Relaxed point defects in Mg2NbN3 (C2/c)

Each is one defect in a periodic cell, named by the atoms that it adds and removes. Nearby atoms may have rearranged, and its site needn't be the most stable one. Unless it was free, the lattice is the bulk crystal's, which may come from another functional.

One N vacancy (Mg24N35Nb12, charge +3), loosely relaxed in r2SCAN:
71
Lattice="9.4855 0 0.0043 4.7427 -9.2287 0.0021 -4.1576 0 -10.0842" pbc="T T T"
Mg 1.951 -9.02 -9.678
Mg 6.624 -5.636 -9.67
N 6.616 -3.557 -9.725
Mg 1.928 -2.558 -9.723
N 1.899 -0.44 -9.71
N -0.078 -2.49 -8.866
N 9.536 -8.611 -8.85
N 4.565 -5.587 -8.809
Nb 4.622 -3.61 -8.847
Nb -0.096 -0.558 -8.818
Nb 9.199 -6.726 -8.693
N 2.676 -3.489 -7.962
Mg 7.376 -2.619 -7.97
Mg 7.324 -8.813 -7.927
N 7.399 -6.638 -7.926
N -2.024 -0.501 -7.906
Mg 2.714 -5.545 -7.717
N 0.621 -5.75 -7.256
N 5.296 -8.814 -7.18
Mg 5.319 -6.692 -7.164
Mg 0.605 -3.561 -7.209
N 5.285 -2.639 -7.228
Mg 5.373 -0.506 -7.152
Nb 3.338 -8.7 -6.28
N 3.355 -6.771 -6.251
N 8.089 -3.684 -6.295
Nb 3.309 -2.498 -6.313
N 3.344 -0.57 -6.293
Nb 8.013 -5.571 -6.212
N 10.849 -8.787 -5.411
Mg 1.328 -6.66 -5.413
N 6.135 -5.718 -5.425
Mg 6.022 -3.531 -5.449
N 1.355 -2.628 -5.445
Mg 1.304 -0.495 -5.421
Mg 4.016 -5.619 -4.677
N 3.957 -3.504 -4.704
Mg 8.768 -2.573 -4.655
Mg 8.791 -8.732 -4.648
N 8.706 -6.537 -4.607
N -0.769 -0.436 -4.648
N 6.726 -8.596 -3.771
N 2.007 -5.547 -3.784
Nb 1.995 -3.621 -3.814
N 6.733 -2.468 -3.809
Nb 6.752 -0.549 -3.796
Nb 6.78 -6.713 -3.745
Mg 4.682 -2.521 -2.988
Mg 4.699 -8.734 -2.909
N 4.773 -6.471 -2.948
Mg 9.525 -5.639 -2.871
N 9.494 -3.534 -2.905
N 4.772 -0.41 -2.876
Mg 7.441 -3.538 -2.156
N 2.61 -2.627 -2.173
N 12.127 -8.762 -2.14
Mg 2.687 -6.639 -2.139
Mg 2.692 -0.481 -2.116
N 7.324 -5.787 -1.962
Nb 5.369 -5.496 -1.392
N 5.358 -3.632 -1.391
Nb 10.211 -8.687 -1.259
Nb 10.15 -2.553 -1.288
N 0.647 -0.619 -1.301
N 10.22 -6.734 -1.235
Mg 8.322 -6.683 -0.398
Mg 3.364 -3.544 -0.41
N 8.157 -2.633 -0.39
Mg 8.142 -0.497 -0.401
N 8.131 -8.747 -0.343
N 3.622 -5.743 -0.311

One N vacancy (Mg24N35Nb12, charge +1), loosely relaxed in r2SCAN:
71
Lattice="9.4855 0 0.0043 4.7427 -9.2287 0.0021 -4.1576 0 -10.0842" pbc="T T T"
Mg 1.944 -8.798 -9.707
Mg 6.665 -5.643 -9.704
N 6.628 -3.527 -9.7
Mg 1.942 -2.577 -9.689
N 1.9 -0.438 -9.707
N 9.466 -8.604 -8.839
Nb -0.179 -6.694 -8.792
N 4.624 -5.571 -8.832
Nb 4.656 -3.62 -8.825
N -0.08 -2.479 -8.822
Nb -0.089 -0.549 -8.823
N 7.427 -6.585 -7.952
Mg 7.381 -2.586 -7.951
Mg 7.357 -8.752 -7.945
Mg 2.643 -5.626 -7.919
N 2.695 -3.504 -7.933
N -2.041 -0.445 -7.938
N 5.3 -8.788 -7.19
Mg 5.335 -6.654 -7.181
N 0.573 -5.734 -7.212
Mg 0.616 -3.572 -7.178
N 5.301 -2.635 -7.189
Mg 5.361 -0.494 -7.171
Nb 3.327 -8.676 -6.296
N 3.331 -6.747 -6.3
Nb 8.05 -5.583 -6.267
N 8.079 -3.676 -6.289
Nb 3.328 -2.516 -6.296
N 3.333 -0.584 -6.309
N 10.844 -8.787 -5.417
Mg 1.311 -6.646 -5.43
N 6.116 -5.729 -5.422
Mg 6.038 -3.559 -5.427
N 1.361 -2.633 -5.421
Mg 1.302 -0.493 -5.436
Mg 8.772 -8.733 -4.652
Mg 4.018 -5.652 -4.657
N 3.972 -3.514 -4.666
N -0.775 -0.436 -4.665
N 8.706 -6.567 -4.635
Mg 8.77 -2.579 -4.639
N 6.737 -8.627 -3.783
Nb 6.747 -6.717 -3.768
N 2.006 -5.555 -3.783
Nb 2.003 -3.628 -3.79
N 6.744 -2.482 -3.779
Nb 6.745 -0.554 -3.786
Mg 4.709 -8.734 -2.909
N 4.773 -6.568 -2.895
Mg 9.482 -5.653 -2.897
N 9.507 -3.528 -2.888
Mg 4.712 -2.57 -2.916
N 4.769 -0.436 -2.893
N 12.121 -8.788 -2.144
Mg 2.691 -6.649 -2.131
N 7.34 -5.744 -2.065
Mg 7.436 -3.562 -2.119
N 2.629 -2.639 -2.147
Mg 2.69 -0.495 -2.13
Nb 10.17 -8.688 -1.261
N 10.171 -6.75 -1.259
Nb 5.398 -5.577 -1.286
N 5.395 -3.668 -1.274
Nb 10.159 -2.536 -1.262
N 0.66 -0.608 -1.278
N 8.166 -8.767 -0.37
Mg 8.218 -6.661 -0.407
N 3.476 -5.717 -0.376
Mg 3.387 -3.564 -0.384
N 8.177 -2.635 -0.366
Mg 8.136 -0.495 -0.392

One Nb vacancy (Mg24N36Nb11, charge -5), loosely relaxed in r2SCAN:
71
Lattice="9.4855 0 0.0043 4.7427 -9.2287 0.0021 -4.1576 0 -10.0842" pbc="T T T"
N 2.041 -6.563 -9.807
N 6.64 -3.466 -9.687
Mg 1.943 -2.576 -9.704
N 1.865 -0.432 -9.722
Mg 1.712 -8.586 -9.603
Mg 6.88 -5.697 -9.64
N 9.403 -8.93 -8.817
N 4.662 -5.521 -8.82
Nb 4.664 -3.633 -8.822
N -0.079 -2.442 -8.821
Nb -0.082 -0.515 -8.826
Mg 7.61 -8.585 -8.038
Mg 2.443 -5.693 -8
N 2.689 -3.463 -7.945
Mg 7.383 -2.572 -7.932
N -2.023 -0.431 -7.92
N 7.284 -6.563 -7.828
N 5.287 -8.785 -7.165
Mg 0.604 -3.526 -7.15
Mg 5.348 -0.507 -7.19
Mg 5.364 -6.592 -7.118
N 5.298 -2.678 -7.134
N 0.635 -5.557 -7.011
Nb 8.286 -5.654 -6.453
Nb 3.353 -8.686 -6.299
N 3.322 -6.756 -6.304
N 8.047 -3.649 -6.316
Nb 3.363 -2.523 -6.29
N 3.321 -0.616 -6.256
N 10.846 -8.817 -5.403
Mg 1.308 -6.66 -5.433
Mg 6.104 -3.632 -5.435
N 1.356 -2.616 -5.399
Mg 1.33 -0.482 -5.432
N 6.015 -5.681 -5.316
N 8.726 -6.668 -4.697
Mg 8.76 -2.612 -4.67
N -0.768 -0.472 -4.657
Mg 8.738 -8.737 -4.63
Mg 4.024 -5.686 -4.6
N 3.961 -3.524 -4.63
N 6.743 -8.65 -3.777
Nb 6.738 -6.653 -3.78
N 2 -5.571 -3.781
Nb 1.998 -3.627 -3.784
N 6.744 -2.5 -3.775
Nb 6.739 -0.57 -3.781
Mg 9.457 -5.685 -2.957
Mg 4.74 -8.737 -2.927
N 4.755 -6.668 -2.857
N 9.526 -3.523 -2.919
Mg 4.721 -2.61 -2.882
N 4.768 -0.473 -2.9
N 12.114 -8.819 -2.152
N 7.463 -5.681 -2.245
N 2.634 -2.616 -2.161
Mg 2.688 -6.662 -2.128
Mg 7.378 -3.633 -2.118
Mg 2.664 -0.484 -2.127
N 10.154 -6.756 -1.251
Nb 10.119 -2.523 -1.256
N 0.667 -0.615 -1.304
Nb 10.127 -8.686 -1.248
N 5.429 -3.649 -1.236
Nb 5.198 -5.654 -1.097
N 3.359 -5.559 -0.55
N 8.188 -8.785 -0.396
Mg 8.116 -6.59 -0.437
Mg 3.392 -3.527 -0.407
N 8.181 -2.679 -0.421
Mg 8.132 -0.506 -0.366

One Nb vacancy (Mg24N36Nb11, charge -4, atomic moments summing to 0.6 μB), loosely relaxed in r2SCAN:
71
Lattice="9.4855 0 0.0043 4.7427 -9.2287 0.0021 -4.1576 0 -10.0842" pbc="T T T"
N 2.018 -6.608 -9.793
N 6.634 -3.475 -9.69
Mg 1.941 -2.583 -9.701
N 1.881 -0.432 -9.72
Mg 1.812 -8.632 -9.642
Mg 6.868 -5.71 -9.642
N 9.405 -8.901 -8.82
N 4.663 -5.542 -8.821
Nb 4.664 -3.654 -8.822
N -0.078 -2.451 -8.819
Nb -0.083 -0.533 -8.824
Mg 7.512 -8.632 -8.002
Mg 2.453 -5.707 -7.999
N 2.694 -3.473 -7.94
Mg 7.385 -2.582 -7.931
N -2.041 -0.434 -7.926
N 7.307 -6.61 -7.845
N 5.284 -8.801 -7.168
N 5.294 -2.641 -7.163
Mg 5.375 -6.603 -7.117
Mg 0.605 -3.537 -7.147
Mg 5.375 -0.487 -7.123
N 0.636 -5.572 -7.017
Nb 8.287 -5.668 -6.461
Nb 3.357 -8.678 -6.295
N 3.328 -6.758 -6.296
N 8.049 -3.66 -6.32
Nb 3.354 -2.521 -6.295
N 3.328 -0.6 -6.281
N 10.852 -8.799 -5.395
Mg 1.313 -6.648 -5.421
Mg 6.104 -3.626 -5.444
N 1.36 -2.609 -5.4
Mg 1.328 -0.479 -5.425
N 6.018 -5.679 -5.327
N 8.725 -6.654 -4.696
Mg 8.755 -2.612 -4.671
N -0.77 -0.463 -4.656
Mg 8.735 -8.724 -4.63
Mg 4.029 -5.673 -4.603
N 3.96 -3.508 -4.639
N 6.743 -8.64 -3.779
Nb 6.737 -6.641 -3.78
N 1.998 -5.556 -3.781
Nb 2 -3.62 -3.781
N 6.745 -2.497 -3.773
Nb 6.739 -0.571 -3.78
Mg 9.45 -5.672 -2.954
Mg 4.744 -8.724 -2.929
N 4.756 -6.655 -2.859
N 9.524 -3.508 -2.904
Mg 4.726 -2.611 -2.877
N 4.769 -0.465 -2.904
N 12.11 -8.799 -2.163
N 7.458 -5.678 -2.233
N 2.632 -2.605 -2.154
Mg 2.68 -6.649 -2.141
Mg 7.379 -3.627 -2.103
Mg 2.666 -0.478 -2.138
Nb 10.121 -8.678 -1.256
N 10.147 -6.758 -1.26
Nb 10.134 -2.52 -1.254
N 0.66 -0.599 -1.282
N 5.429 -3.661 -1.229
Nb 5.192 -5.668 -1.091
N 3.356 -5.573 -0.546
N 8.193 -8.802 -0.393
Mg 8.106 -6.6 -0.44
Mg 3.392 -3.538 -0.405
N 8.185 -2.641 -0.387
Mg 8.104 -0.487 -0.437

One interstitial N atom (Mg24N37Nb12, charge +1), loosely relaxed in r2SCAN:
73
Lattice="9.4855 0 0.0043 4.7427 -9.2287 0.0021 -4.1576 0 -10.0842" pbc="T T T"
Mg 2.056 -8.745 -9.741
N 1.857 -6.608 -9.694
Mg 6.682 -5.652 -9.695
N 6.627 -3.515 -9.7
Mg 1.933 -2.621 -9.685
N 1.882 -0.461 -9.713
N 9.085 -8.549 -9.372
Nb -0.079 -6.515 -8.818
N 4.667 -5.567 -8.817
Nb 4.664 -3.642 -8.816
N -0.076 -2.492 -8.819
Nb -0.079 -0.573 -8.819
N 9.719 -8.56 -8.29
Mg 7.273 -8.744 -7.894
N 7.474 -6.614 -7.939
Mg 2.648 -5.651 -7.935
N 2.697 -3.519 -7.936
Mg 7.395 -2.625 -7.948
N -2.038 -0.469 -7.931
N 5.3 -8.794 -7.181
Mg 5.356 -6.636 -7.16
N 0.559 -5.607 -7.155
N 5.317 -2.7 -7.162
Mg 0.605 -3.532 -7.144
Mg 5.478 -0.688 -6.942
Nb 3.342 -8.669 -6.294
N 3.329 -6.744 -6.297
Nb 8.084 -5.584 -6.277
N 8.072 -3.661 -6.264
Nb 3.315 -2.544 -6.303
N 3.362 -0.601 -6.321
N 10.865 -8.772 -5.386
Mg 1.308 -6.631 -5.429
N 6.113 -5.72 -5.411
Mg 6.052 -3.591 -5.405
N 1.369 -2.623 -5.411
Mg 1.303 -0.5 -5.407
Mg 8.765 -8.717 -4.651
N 8.713 -6.581 -4.654
N 3.967 -3.516 -4.659
N -0.767 -0.429 -4.661
Mg 4.02 -5.656 -4.646
Mg 8.765 -2.569 -4.632
N 6.745 -8.633 -3.776
Nb 6.744 -6.706 -3.767
N 2.001 -5.553 -3.78
Nb 2 -3.631 -3.776
N 6.745 -2.475 -3.776
Nb 6.74 -0.546 -3.776
Mg 4.719 -8.72 -2.904
N 4.772 -6.586 -2.893
Mg 9.467 -5.66 -2.903
N 9.518 -3.524 -2.891
Mg 4.723 -2.57 -2.918
N 4.763 -0.433 -2.9
N 12.102 -8.77 -2.169
Mg 2.691 -6.631 -2.126
N 7.379 -5.714 -2.13
Mg 7.434 -3.589 -2.144
N 2.63 -2.619 -2.142
Mg 2.695 -0.499 -2.149
Nb 10.139 -8.667 -1.265
Nb 5.404 -5.58 -1.281
N 5.412 -3.659 -1.282
Nb 10.172 -2.542 -1.258
N 10.156 -6.743 -1.248
N 0.632 -0.603 -1.233
Mg 8.002 -0.688 -0.621
N 8.184 -8.796 -0.376
Mg 8.133 -6.637 -0.386
N 3.443 -5.608 -0.401
Mg 3.395 -3.531 -0.408
N 8.167 -2.702 -0.388

One interstitial N atom (Mg24N37Nb12, charge +3), loosely relaxed in r2SCAN:
73
Lattice="9.4855 0 0.0043 4.7427 -9.2287 0.0021 -4.1576 0 -10.0842" pbc="T T T"
Mg 6.767 -5.666 -9.837
Mg 1.988 -8.795 -9.661
N 6.539 -3.626 -9.687
Mg 1.915 -2.584 -9.687
N 1.912 -0.458 -9.698
N 2.166 -6.612 -9.613
N 2.979 -5.547 -9.545
N 4.225 -5.662 -8.996
Nb 4.623 -3.492 -8.857
N -0.103 -2.499 -8.852
N 9.466 -8.558 -8.835
Nb -0.08 -0.562 -8.841
Nb 9.255 -6.663 -8.749
N 7.367 -6.559 -8.019
Mg 7.365 -2.585 -7.969
Mg 7.348 -8.749 -7.95
N 2.683 -3.469 -7.891
N -2.035 -0.464 -7.934
Mg 2.499 -5.472 -7.496
N 5.296 -8.789 -7.195
Mg 5.313 -6.714 -7.173
N 0.516 -5.692 -7.184
Mg 0.544 -3.497 -7.159
N 5.271 -2.564 -7.246
Mg 5.357 -0.441 -7.171
Nb 3.34 -8.688 -6.315
N 3.354 -6.743 -6.256
Nb 7.999 -5.542 -6.272
N 8.051 -3.638 -6.285
Nb 3.3 -2.453 -6.279
N 3.326 -0.536 -6.295
N 6.089 -5.696 -5.478
N 10.851 -8.787 -5.415
Mg 1.256 -6.685 -5.379
Mg 6.025 -3.512 -5.447
N 1.358 -2.606 -5.408
Mg 1.301 -0.457 -5.422
N 8.688 -6.541 -4.683
Mg 4.029 -5.624 -4.655
N 3.962 -3.48 -4.675
N -0.766 -0.419 -4.672
Mg 8.776 -8.722 -4.636
Mg 8.77 -2.557 -4.643
N 6.753 -8.606 -3.759
Nb 6.734 -6.699 -3.805
N 1.995 -5.532 -3.803
Nb 2.019 -3.616 -3.798
N 6.748 -2.467 -3.803
Nb 6.772 -0.549 -3.806
Mg 4.732 -8.732 -2.901
N 4.791 -6.513 -2.904
Mg 9.483 -5.623 -2.94
N 9.509 -3.483 -2.878
Mg 4.731 -2.55 -2.941
N 4.8 -0.441 -2.889
Mg 2.72 -6.635 -2.171
N 7.388 -5.723 -2.172
Mg 7.454 -3.527 -2.15
N 12.158 -8.775 -2.141
N 2.632 -2.642 -2.12
Mg 2.718 -0.504 -2.135
Nb 10.266 -8.736 -1.284
N 10.191 -6.766 -1.297
Nb 5.448 -5.54 -1.304
N 5.408 -3.653 -1.324
Nb 10.206 -2.521 -1.296
N 0.681 -0.597 -1.257
Mg 8.26 -6.877 -0.716
N 8.2 -8.854 -0.4
N 3.528 -5.711 -0.384
Mg 3.407 -3.574 -0.399
Mg 8.178 -0.453 -0.375
N 8.169 -2.553 -0.328

One interstitial N atom (Mg24N37Nb12, charge -1), loosely relaxed in r2SCAN:
73
Lattice="9.4855 0 0.0043 4.7427 -9.2287 0.0021 -4.1576 0 -10.0842" pbc="T T T"
Mg 1.929 -8.765 -9.704
N 1.893 -6.582 -9.678
Mg 1.944 -2.574 -9.689
N 1.876 -0.407 -9.694
Mg 6.637 -5.861 -9.636
N 6.604 -2.602 -9.512
Nb 4.768 -3.553 -8.905
N 9.404 -8.64 -8.809
Nb -0.042 -6.714 -8.808
N 4.662 -5.553 -8.767
N -0.079 -2.458 -8.789
Nb -0.076 -0.529 -8.818
N 2.717 -3.491 -7.958
Mg 7.384 -8.732 -7.927
N 7.455 -6.617 -7.881
Mg 2.691 -5.614 -7.943
N -2.042 -0.344 -7.897
Mg 7.433 -2.431 -7.73
N 5.298 -8.759 -7.165
N 0.567 -5.693 -7.16
Mg 0.643 -3.571 -7.174
Mg 5.35 -0.472 -7.152
Mg 5.352 -6.608 -7.135
N 5.303 -2.626 -7.113
Nb 3.351 -8.624 -6.275
N 3.326 -6.704 -6.256
Nb 8.097 -5.598 -6.279
N 8.08 -3.669 -6.261
Nb 3.364 -2.528 -6.33
N 3.323 -0.587 -6.296
N 10.829 -8.756 -5.406
Mg 1.311 -6.621 -5.405
N 6.101 -5.693 -5.395
Mg 6.022 -3.582 -5.394
N 1.35 -2.627 -5.44
Mg 1.314 -0.499 -5.435
Mg 8.749 -8.711 -4.659
N -0.787 -0.437 -4.658
N 8.713 -6.574 -4.634
Mg 4.003 -5.62 -4.617
N 3.949 -3.513 -4.65
Mg 8.751 -2.563 -4.648
N 6.726 -8.593 -3.81
Nb 6.736 -6.671 -3.774
N 1.987 -5.54 -3.757
Nb 1.951 -3.602 -3.8
N 6.707 -2.461 -3.777
Nb 6.717 -0.534 -3.792
Mg 4.681 -8.673 -2.95
N 9.471 -3.503 -2.964
N 4.757 -6.558 -2.888
Mg 9.449 -5.617 -2.88
Mg 4.667 -2.56 -2.91
N 4.737 -0.426 -2.911
N 12.079 -8.762 -2.156
N 2.591 -2.56 -2.181
Mg 2.664 -6.628 -2.121
N 7.363 -5.694 -2.116
Mg 7.405 -3.555 -2.136
Mg 2.652 -0.436 -2.148
Nb 10.12 -8.684 -1.269
N 10.113 -6.772 -1.272
N 5.347 -3.662 -1.252
Nb 10.111 -2.405 -1.341
N 0.609 -0.452 -1.335
Nb 5.389 -5.59 -1.24
N 8.158 -8.789 -0.368
N 3.449 -5.765 -0.351
Mg 3.302 -3.564 -0.382
N 8.118 -2.594 -0.411
Mg 8.11 -0.451 -0.401
Mg 8.11 -6.622 -0.345
N 10.654 -3.956 -0.037

One interstitial N atom (Mg24N37Nb12, charge -3), loosely relaxed in r2SCAN:
73
Lattice="9.4855 0 0.0043 4.7427 -9.2287 0.0021 -4.1576 0 -10.0842" pbc="T T T"
N 2.835 -4.62 -9.953
N 6.582 -3.529 -9.766
Mg 1.92 -2.676 -9.783
Mg 1.919 -8.877 -9.669
N 1.874 -0.45 -9.719
N 1.858 -6.895 -9.574
Mg 6.756 -5.664 -9.603
Nb 4.474 -3.76 -8.947
N -0.097 -2.513 -8.869
N 9.352 -8.729 -8.797
Nb 0.027 -6.766 -8.846
Nb -0.06 -0.592 -8.837
N 4.845 -5.63 -8.684
Mg 2.61 -5.664 -7.997
Mg 7.316 -2.641 -7.989
Mg 7.407 -8.769 -7.945
N 7.468 -6.666 -7.862
N -2.047 -0.503 -7.924
N 2.646 -3.427 -7.813
N 5.301 -8.83 -7.177
N 0.586 -5.695 -7.186
Mg 0.609 -3.553 -7.163
N 5.267 -2.654 -7.233
Mg 5.355 -0.513 -7.171
Mg 5.414 -6.694 -7.089
Nb 3.346 -8.693 -6.316
N 3.338 -6.764 -6.298
Nb 8.116 -5.642 -6.29
N 8.062 -3.676 -6.321
Nb 3.439 -2.511 -6.305
N 3.332 -0.571 -6.266
Mg 6.065 -3.598 -5.463
N 10.852 -8.787 -5.435
Mg 1.324 -6.638 -5.425
N 6.096 -5.694 -5.399
N 1.317 -2.614 -5.397
Mg 1.332 -0.513 -5.418
Mg 8.734 -8.679 -4.654
N 8.767 -6.595 -4.684
N 3.972 -3.543 -4.671
Mg 8.753 -2.576 -4.679
N -0.775 -0.421 -4.661
Mg 4.004 -5.643 -4.625
N 6.743 -8.629 -3.795
N 2.014 -5.56 -3.759
Nb 1.963 -3.6 -3.798
N 6.733 -2.441 -3.828
Nb 6.731 -0.515 -3.787
Nb 6.609 -6.684 -3.727
Mg 4.652 -2.504 -3.019
Mg 4.715 -8.716 -2.905
N 4.802 -6.593 -2.856
Mg 9.463 -5.683 -2.914
N 9.486 -3.535 -2.922
N 4.771 -0.384 -2.921
N 7.443 -5.733 -2.219
N 2.589 -2.569 -2.221
N 12.123 -8.75 -2.148
Mg 2.791 -6.591 -2.08
Mg 7.432 -3.532 -2.145
Mg 2.659 -0.46 -2.142
N 5.234 -3.54 -1.452
Nb 10.142 -8.649 -1.253
Nb 10.074 -2.503 -1.265
N 0.687 -0.557 -1.294
N 10.172 -6.727 -1.204
Nb 5.655 -5.389 -1.045
Mg 3.343 -3.558 -0.488
N 8.21 -2.467 -0.488
N 8.198 -8.81 -0.37
Mg 8.127 -0.439 -0.407
Mg 8.127 -6.586 -0.289
N 3.499 -5.683 -0.302

One interstitial N atom (Mg24N37Nb12, charge +2, atomic moments summing to 0.7 μB), loosely relaxed in r2SCAN:
73
Lattice="9.4855 0 0.0043 4.7427 -9.2287 0.0021 -4.1576 0 -10.0842" pbc="T T T"
Mg 2.084 -8.765 -9.77
N 1.831 -6.661 -9.688
Mg 6.671 -5.657 -9.684
N 6.627 -3.521 -9.697
Mg 1.939 -2.62 -9.681
N 1.905 -0.456 -9.705
N 9.143 -8.65 -9.355
Nb -0.078 -6.466 -8.824
N 4.665 -5.58 -8.819
Nb 4.664 -3.649 -8.819
N -0.077 -2.477 -8.819
Nb -0.077 -0.562 -8.824
N 9.675 -8.651 -8.282
Mg 2.655 -5.654 -7.953
Mg 7.388 -2.616 -7.955
Mg 7.245 -8.76 -7.866
N 7.501 -6.658 -7.946
N 2.7 -3.521 -7.933
N -2.058 -0.454 -7.931
N 5.284 -8.801 -7.172
Mg 5.335 -6.655 -7.173
N 0.554 -5.575 -7.214
N 5.315 -2.718 -7.16
Mg 0.6 -3.505 -7.145
Mg 5.496 -0.726 -6.869
Nb 3.334 -8.659 -6.288
N 3.32 -6.734 -6.302
Nb 8.03 -5.584 -6.26
N 8.069 -3.667 -6.272
Nb 3.31 -2.549 -6.294
N 3.369 -0.603 -6.314
N 10.863 -8.743 -5.381
Mg 1.311 -6.606 -5.436
N 6.105 -5.728 -5.434
Mg 6.04 -3.586 -5.396
N 1.368 -2.617 -5.411
Mg 1.296 -0.5 -5.399
Mg 8.771 -8.712 -4.652
N 8.713 -6.562 -4.665
Mg 4.009 -5.65 -4.651
N 3.967 -3.518 -4.656
N -0.767 -0.416 -4.658
Mg 8.762 -2.565 -4.633
N 6.745 -8.62 -3.776
Nb 6.743 -6.707 -3.782
N 2.001 -5.546 -3.778
Nb 2.001 -3.622 -3.78
N 6.745 -2.464 -3.777
Nb 6.743 -0.532 -3.782
Mg 4.715 -8.707 -2.901
N 4.778 -6.559 -2.883
Mg 9.475 -5.646 -2.902
N 9.522 -3.517 -2.891
Mg 4.724 -2.561 -2.919
N 4.773 -0.414 -2.894
N 12.104 -8.744 -2.172
Mg 7.445 -3.587 -2.156
Mg 2.705 -0.501 -2.158
Mg 2.69 -6.609 -2.12
N 7.373 -5.727 -2.123
N 2.627 -2.615 -2.146
Nb 10.152 -8.658 -1.254
N 10.159 -6.734 -1.251
Nb 5.455 -5.583 -1.28
N 5.412 -3.666 -1.282
Nb 10.175 -2.548 -1.251
N 0.624 -0.602 -1.243
Mg 7.987 -0.725 -0.683
N 8.197 -8.801 -0.384
Mg 8.149 -6.652 -0.382
Mg 3.399 -3.501 -0.41
N 8.166 -2.719 -0.393
N 3.441 -5.574 -0.346

One interstitial N atom (Mg24N37Nb12, charge -2, atomic moments summing to 0.7 μB), loosely relaxed in r2SCAN:
73
Lattice="9.4855 0 0.0043 4.7427 -9.2287 0.0021 -4.1576 0 -10.0842" pbc="T T T"
N 2.84 -4.631 -9.999
Mg 1.938 -8.813 -9.682
N 6.586 -3.537 -9.747
Mg 1.912 -2.68 -9.742
N 1.88 -0.453 -9.711
N 1.881 -6.779 -9.621
Mg 6.733 -5.665 -9.629
Nb 4.51 -3.747 -8.91
N -0.093 -2.511 -8.859
N 9.386 -8.683 -8.807
Nb -0.012 -6.736 -8.829
Nb -0.067 -0.581 -8.837
N 4.809 -5.63 -8.692
Mg 7.329 -2.628 -7.982
Mg 7.403 -8.759 -7.949
N 7.471 -6.644 -7.894
Mg 2.615 -5.655 -7.948
N -2.046 -0.482 -7.935
N 2.66 -3.454 -7.796
N 5.302 -8.827 -7.18
N 0.579 -5.698 -7.187
Mg 0.612 -3.551 -7.15
N 5.273 -2.652 -7.225
Mg 5.358 -0.507 -7.176
Mg 5.399 -6.699 -7.103
Nb 3.341 -8.694 -6.307
N 3.336 -6.768 -6.289
Nb 8.094 -5.628 -6.286
N 8.072 -3.672 -6.311
Nb 3.426 -2.504 -6.292
N 3.335 -0.564 -6.281
Mg 6.066 -3.587 -5.457
N 10.852 -8.792 -5.429
Mg 1.316 -6.645 -5.427
N 6.099 -5.695 -5.42
N 1.336 -2.613 -5.385
Mg 1.329 -0.508 -5.42
Mg 8.746 -8.698 -4.651
N 8.748 -6.602 -4.692
N 3.976 -3.536 -4.657
Mg 8.763 -2.574 -4.664
N -0.771 -0.423 -4.657
Mg 4.01 -5.644 -4.632
N 6.745 -8.643 -3.784
Nb 6.641 -6.701 -3.758
N 2.007 -5.561 -3.771
Nb 1.979 -3.608 -3.793
N 6.74 -2.447 -3.817
Nb 6.74 -0.522 -3.782
Mg 4.672 -2.51 -2.999
Mg 4.718 -8.72 -2.897
N 4.797 -6.585 -2.865
Mg 9.464 -5.68 -2.927
N 9.497 -3.532 -2.908
N 4.775 -0.393 -2.907
N 7.429 -5.744 -2.25
Mg 7.438 -3.562 -2.161
N 2.6 -2.586 -2.19
N 12.123 -8.757 -2.139
Mg 2.755 -6.607 -2.099
Mg 2.668 -0.47 -2.131
N 5.274 -3.578 -1.436
Nb 10.09 -2.515 -1.255
N 0.674 -0.572 -1.274
Nb 10.144 -8.652 -1.245
N 10.169 -6.726 -1.222
Nb 5.544 -5.459 -1.145
Mg 3.342 -3.554 -0.459
N 8.184 -2.521 -0.458
N 8.194 -8.795 -0.369
Mg 8.124 -0.459 -0.395
Mg 8.126 -6.567 -0.338
N 3.493 -5.684 -0.332

One interstitial Nb atom (Mg24N36Nb13, charge +5), loosely relaxed in r2SCAN:
73
Lattice="9.4855 0 0.0043 4.7427 -9.2287 0.0021 -4.1576 0 -10.0842" pbc="T T T"
Mg 2.203 -8.397 -9.961
N 1.854 -6.516 -9.694
Mg 6.694 -5.669 -9.678
N 6.62 -3.402 -9.67
Mg 1.911 -2.622 -9.699
N 1.863 -0.455 -9.729
Nb 5.795 -1.225 -8.996
Nb 0.015 -0.578 -8.887
N 9.426 -8.846 -8.789
Nb -0.131 -6.693 -8.81
N 4.691 -5.634 -8.829
Nb 4.476 -3.753 -8.811
N -0.034 -2.51 -8.798
N -2.144 -0.517 -8.102
N 7.454 -6.71 -7.952
Mg 7.309 -8.795 -7.917
Mg 2.604 -5.76 -7.924
N 2.681 -3.617 -7.918
Mg 7.617 -2.818 -7.893
N 5.273 -2.439 -7.378
N 5.232 -8.86 -7.218
Mg 5.344 -6.718 -7.184
N 0.531 -5.777 -7.222
Mg 0.616 -3.671 -7.16
Mg 5.092 -0.328 -6.744
Nb 3.319 -8.701 -6.289
N 3.342 -6.812 -6.29
Nb 3.185 -2.502 -6.274
Nb 7.999 -5.685 -6.25
N 8.086 -3.753 -6.236
N 3.215 -0.556 -6.186
N 1.34 -2.647 -5.455
N 10.888 -8.741 -5.366
Mg 1.284 -6.66 -5.426
N 6.076 -5.742 -5.437
Mg 6.049 -3.573 -5.445
Mg 1.256 -0.46 -5.362
N 3.955 -3.481 -4.753
N 8.674 -6.622 -4.657
Mg 4.023 -5.67 -4.683
Mg 8.738 -2.585 -4.662
N -0.778 -0.404 -4.663
Mg 8.655 -8.7 -4.5
N 2.01 -5.564 -3.83
Nb 1.993 -3.678 -3.834
N 6.732 -2.463 -3.809
Nb 6.735 -0.545 -3.761
N 6.683 -8.637 -3.65
Nb 6.668 -6.7 -3.728
Mg 9.432 -5.67 -2.96
Mg 4.73 -2.575 -2.952
Mg 4.687 -8.708 -2.872
N 4.745 -6.555 -2.873
N 9.507 -3.561 -2.947
N 4.781 -0.431 -2.889
N 12.129 -8.75 -2.15
N 7.346 -5.683 -2.15
Mg 7.406 -3.557 -2.164
N 2.608 -2.666 -2.171
Mg 2.686 -6.602 -2.135
Mg 2.75 -0.535 -2.116
Nb 10.23 -2.664 -1.356
Nb 10.137 -8.608 -1.297
N 10.168 -6.688 -1.304
Nb 5.397 -5.547 -1.259
N 5.391 -3.632 -1.285
N 0.684 -0.692 -1.008
Mg 8.212 -6.548 -0.461
Mg 7.911 -0.541 -0.526
N 8.244 -8.735 -0.412
Mg 3.431 -3.543 -0.393
N 3.427 -5.663 -0.307
N 8.184 -2.641 -0.329
